Relaxed surfaces of Ca6F10S2BiCl (I4mm)

Miller indices refer to the conventional cell with roughly a = 3.9 Å, c = 42.9 Å. A slab's termination, or an adsorbate's site, needn't be the most stable one. Unless it was free, the lattice is the bulk crystal's, which may come from another functional.

A (001) slab (1 Bi, 6 Ca, 1 Cl, 10 F and 2 S atoms), relaxed in r2SCAN+rVV10 with the first 12 atoms held:
20
Lattice="3.8501 0 0 0 3.8501 0 0 0 33.8789" pbc="T T F"
F 1.925 0 12.643
F 0 1.925 12.643
Ca 1.925 1.925 14.014
F 1.925 0 15.344
F 0 1.925 15.344
Ca 0 0 16.715
F 1.925 0 18.045
F 0 1.925 18.045
Ca 1.925 1.925 19.417
F 1.925 0 20.737
F 0 1.925 20.737
Ca 0 0 22.093
Cl 0 0 7.442
Ca 1.925 1.925 8.623
F 1.925 0 9.952
F 0 1.925 9.952
Ca 0 0 11.289
S 1.925 1.925 23.295
Bi 1.925 1.925 25.785
S 0 0 26.225

A (100) slab (6 Bi, 36 Ca, 6 Cl, 60 F and 12 S atoms), relaxed in r2SCAN+rVV10 with the first 40 atoms held:
120
Lattice="3.8501 0 0 0 43.0617 0 0 0 24.6454" pbc="T T F"
F 1.925 1.349 11.36
Ca 0 2.708 11.36
F 1.925 4.039 11.36
F 1.925 6.74 11.36
Ca 0 8.111 11.36
F 1.925 9.441 11.36
F 1.925 12.133 11.36
Ca 0 13.489 11.36
S 0 17.765 11.36
Ca 0 21.562 11.36
F 1.925 22.88 11.36
F 1.925 25.57 11.36
Ca 0 26.941 11.36
F 1.925 28.271 11.36
F 1.925 30.972 11.36
Ca 0 32.344 11.36
F 1.925 33.664 11.36
S 0 36.224 11.36
Bi 0 38.739 11.36
Cl 0 41.968 11.36
Ca 1.925 0.031 13.285
F 0 1.349 13.285
F 0 4.039 13.285
Ca 1.925 5.41 13.285
F 0 6.74 13.285
F 0 9.441 13.285
Ca 1.925 10.813 13.285
F 0 12.133 13.285
S 1.925 14.693 13.285
Bi 1.925 17.208 13.285
Cl 1.925 20.437 13.285
F 0 22.88 13.285
Ca 1.925 24.238 13.285
F 0 25.57 13.285
F 0 28.271 13.285
Ca 1.925 29.642 13.285
F 0 30.972 13.285
F 0 33.664 13.285
Ca 1.925 35.02 13.285
S 1.925 39.296 13.285
F 1.925 21.489 6.82
F 1.925 12.502 7.252
S 0 17.89 7.408
F 1.925 4.06 7.508
F 1.925 6.915 7.52
F 1.925 9.509 7.538
F 1.925 28.014 7.534
F 1.925 30.961 7.512
Bi 0 38.683 7.459
F 1.925 1.501 7.555
Ca 0 20.873 7.627
F 1.925 25.388 7.552
F 1.925 33.544 7.58
S 0 36.267 7.553
Ca 0 2.705 7.658
Ca 0 8.149 7.669
Ca 0 13.54 7.729
Ca 0 26.792 7.684
Ca 0 32.326 7.673
Cl 0 41.921 7.683
Bi 1.925 17.353 9.183
F 0 22.757 9.193
S 1.925 39.263 9.191
Ca 1.925 0.015 9.279
S 1.925 14.764 9.336
Ca 1.925 35.038 9.345
Ca 1.925 5.41 9.352
F 0 6.786 9.445
Ca 1.925 10.798 9.415
F 0 12.113 9.402
F 0 28.211 9.428
Ca 1.925 29.603 9.354
F 0 1.403 9.475
F 0 4.099 9.465
F 0 9.486 9.477
Ca 1.925 24.167 9.456
F 0 25.465 9.505
F 0 30.924 9.462
F 0 33.659 9.472
Cl 1.925 20.37 9.661
Cl 0 41.901 14.984
F 1.925 3.934 15.14
Ca 0 2.636 15.19
F 1.925 6.68 15.218
F 1.925 9.393 15.183
F 1.925 12.128 15.174
F 1.925 22.934 15.17
F 1.925 25.63 15.181
F 1.925 28.317 15.2
F 1.925 31.017 15.169
Ca 0 32.329 15.23
F 1.925 33.644 15.244
Ca 0 8.073 15.291
Ca 0 13.507 15.3
Ca 0 26.941 15.293
S 0 36.295 15.309
Ca 0 21.546 15.366
F 1.925 1.226 15.452
S 0 17.732 15.455
Bi 0 38.884 15.462
Ca 1.925 35.071 16.916
Ca 1.925 5.261 16.961
Ca 1.925 10.795 16.973
Cl 1.925 20.39 16.962
Ca 1.925 24.236 16.987
Ca 1.925 29.68 16.977
Ca 1.925 42.404 17.019
F 0 3.858 17.093
F 0 6.483 17.111
F 0 9.43 17.133
F 0 12.013 17.066
S 1.925 14.736 17.092
F 0 23.032 17.09
F 0 25.591 17.137
F 0 28.446 17.125
F 0 31.04 17.107
Bi 1.925 17.152 17.187
S 1.925 39.42 17.237
F 0 34.033 17.394
F 0 43.02 17.826

A (107) slab (4 Bi, 24 Ca, 4 Cl, 40 F and 8 S atoms), relaxed in r2SCAN+rVV10 with the first 31 atoms held:
80
Lattice="3.8501 0 0 -1.9251 25.4002 0 0 0 28.0725" pbc="T T F"
Ca 0 1.221 11.767
F 0 12.245 11.853
Ca 0 23.332 11.979
Bi 1.925 5.395 12.108
Ca 1.925 20.02 12.177
Ca 0 16.709 12.376
Ca 1.925 13.397 12.574
F 1.925 24.451 12.679
Ca 0 10.107 12.786
F 0 21.147 12.883
F 1.925 17.836 13.082
F 0 14.525 13.28
F 1.925 11.224 13.485
Cl 1.925 8.132 13.821
S 1.925 1.22 14.037
S 0 4.846 14.035
F 0 23.429 14.311
F 1.925 20.126 14.514
F 0 16.815 14.713
F 1.925 13.504 14.912
Ca 1.925 24.579 15.031
F 0 10.203 15.117
Ca 0 21.289 15.243
Bi 1.925 3.352 15.372
Ca 1.925 17.977 15.441
Ca 0 14.667 15.64
Ca 1.925 11.354 15.838
F 1.925 22.408 15.943
Ca 0 8.065 16.05
F 0 19.104 16.146
F 1.925 15.794 16.345
S 1.925 5.017 7.415
F 1.925 1.952 7.776
F 1.925 24.122 7.984
F 0 20.843 8.17
F 1.925 17.578 8.352
Ca 0 3.088 8.494
Bi 1.925 7.182 8.458
F 0 14.252 8.548
Ca 0 25.277 8.735
Ca 1.925 22.03 8.927
Ca 0 18.778 9.116
Ca 1.925 15.535 9.292
F 0 1.01 9.439
F 0 23.115 9.636
Ca 0 12.31 9.65
F 1.925 19.839 9.834
F 0 16.549 10.009
Cl 1.925 10.324 10.183
F 1.925 13.33 10.18
S 0 7.005 10.277
S 1.925 3.273 10.779
F 1.925 0.038 11.016
F 1.925 22.137 11.235
F 0 18.829 11.43
F 1.925 15.529 11.612
F 0 12.51 16.5
F 1.925 9.255 16.708
Cl 1.925 6.202 16.947
S 0 2.678 17.063
S 0 24.513 17.185
F 0 21.422 17.617
F 1.925 18.111 17.747
F 0 14.822 17.934
F 1.925 11.572 18.115
Ca 1.925 22.634 18.215
F 0 8.283 18.309
Ca 0 19.287 18.504
Ca 1.925 15.978 18.691
Ca 0 12.686 18.879
Bi 1.925 0.837 19.023
Ca 1.925 9.4 19.062
F 1.925 20.422 19.183
Ca 0 6.14 19.389
F 0 17.109 19.4
F 1.925 13.837 19.595
F 0 10.573 19.766
Cl 1.925 4.33 20.037
F 1.925 7.392 20.022
S 1.925 24.907 20.219

A (103) slab (3 Bi, 18 Ca, 3 Cl, 30 F and 6 S atoms), relaxed in r2SCAN+rVV10 with the first 23 atoms held:
60
Lattice="3.8501 0 0 -1.9251 22.292 0 0 0 27.7978" pbc="T T F"
F 0 5.014 11.691
F 0 21.6 12.154
F 0 7.622 12.391
Ca 0 0.62 12.506
Ca 1.925 8.948 12.746
S 0 16.161 12.688
F 1.925 1.906 12.85
F 0 10.223 13.088
F 1.925 4.515 13.55
Ca 0 19.829 13.672
S 1.925 12.695 13.751
Ca 0 5.839 13.905
F 1.925 21.101 14.013
F 1.925 7.124 14.25
Bi 1.925 15.124 14.403
F 0 1.407 14.71
F 1.925 9.724 14.947
Ca 1.925 2.732 15.065
Cl 1.925 18.243 15.239
Ca 0 11.034 15.299
F 0 4.016 15.41
F 0 20.602 15.872
F 0 6.625 16.109
F 1.925 11.639 7.486
Ca 0 12.75 8.118
F 0 8.537 8.673
S 0 17.485 8.96
Ca 1.925 9.794 9.11
F 0 11.073 9.467
F 1.925 21.23 9.606
F 1.925 5.482 9.831
S 1.925 13.799 9.79
Ca 0 20.28 10.048
Ca 0 6.762 10.229
Bi 1.925 16.363 10.441
F 1.925 8.083 10.567
F 0 2.394 11.003
F 1.925 10.743 11.222
Ca 1.925 3.705 11.375
Ca 0 12.058 11.675
Cl 1.925 19.104 11.736
Ca 1.925 21.909 16.216
Ca 1.925 7.973 16.482
F 1.925 0.95 16.553
S 0 15.176 16.622
F 0 9.175 16.72
F 1.925 3.599 17.211
S 1.925 11.842 17.36
Ca 0 4.91 17.606
Ca 0 18.869 17.612
F 1.925 20.239 17.758
F 1.925 6.184 17.994
Bi 1.925 14.117 18.133
F 0 0.575 18.353
Ca 1.925 1.883 18.733
Cl 1.925 17.333 18.831
F 0 3.161 19.116
F 0 19.999 19.631
Ca 1.925 21.18 19.825
F 1.925 0.237 20.304
